Relaxed point defects in Pt13B2 (P-1)

Each is one defect in a periodic cell, named by the atoms that it adds and removes. Nearby atoms may have rearranged, and its site needn't be the most stable one. Unless it was free, the lattice is the bulk crystal's, which may come from another functional.

One interstitial Ga atom (B10GaPt65), relaxed in r2SCAN with the lattice free:
76
Lattice="-0.2751 7.6417 -6.7377 9.679 5.3555 0.4477 -3.1587 -2.6008 -14.7378" pbc="T T T"
Pt 0.601 5.636 -19.164
Pt 2.737 7.251 -18.532
Pt 4.897 8.783 -18.009
Pt 2.573 4.644 -17.49
Pt -2.682 5.032 -17.538
Pt 4.738 6.106 -17.004
Pt -2.812 2.303 -16.945
Pt -0.568 6.623 -16.923
B 0.39 2.426 -16.194
B 4.821 7.987 -16.086
Pt -0.652 4.197 -15.971
Pt 4.539 3.704 -15.922
Pt -3.002 -0.091 -15.724
Pt 1.4 5.687 -15.274
Pt -1.02 1.563 -14.831
Pt 3.503 7.146 -14.691
Ga 6.973 8.875 -14.487
Pt 1.177 3.147 -14.229
Pt -1.019 -0.988 -14.094
Pt 3.384 4.704 -13.689
Pt 4.939 8.923 -13.365
Pt 1.003 0.562 -13.301
Pt 5.427 6.237 -12.97
Pt 0.245 6.65 -12.93
Pt 7.744 10.581 -12.949
B -2.341 -1.885 -12.765
Pt 3.176 2.106 -12.7
B 2.038 3.858 -12.314
Pt 2.414 8.15 -12.326
Pt 7.445 7.929 -12.093
Pt 5.285 3.726 -12.034
Pt -0.007 4.142 -11.918
B 6.261 9.641 -11.655
Pt 7.38 5.374 -11.32
Pt 2.178 5.714 -11.312
Pt -0.186 1.584 -11.131
Pt 4.305 7.255 -10.665
Pt 2.018 3.101 -10.364
Pt 4.172 4.619 -9.725
Pt 6.328 8.873 -9.696
Pt -1.16 5.02 -9.648
Pt 1.86 0.54 -9.544
B -0.178 0.827 -9.165
Pt 6.277 6.244 -8.996
Pt 0.996 6.619 -9.043
Pt 4.003 2.101 -8.907
Pt -1.325 2.542 -8.749
B 4.224 6.506 -8.715
Pt 3.037 8.229 -8.303
B 8.622 12.252 -8.252
Pt 0.857 4.076 -8.136
Pt 6.077 3.696 -8.013
Pt 5.115 9.847 -7.513
Pt 2.897 5.612 -7.382
Pt 8.165 5.302 -7.34
Pt 0.696 1.516 -7.222
Pt 7.247 11.36 -6.894
Pt -0.259 7.608 -6.757
Pt 5.028 7.237 -6.702
Pt 2.91 3.073 -6.635
Pt 7.189 8.853 -6.072
Pt -0.377 5.019 -5.872
Pt 4.86 4.704 -5.731
B 1.505 2.186 -5.264
Pt 1.721 6.621 -5.151
Pt 7.013 6.254 -5.08
Pt -0.543 2.49 -4.936
B 5.812 7.954 -4.745
Pt 4.508 2.35 -4.414
Pt 1.652 4.074 -4.368
Pt -0.714 -0.038 -3.966
Pt 6.745 3.862 -3.954
Pt 3.629 5.668 -3.521
Pt 1.412 1.53 -3.219
Pt 3.357 3.144 -2.293
Pt 5.578 4.729 -1.74
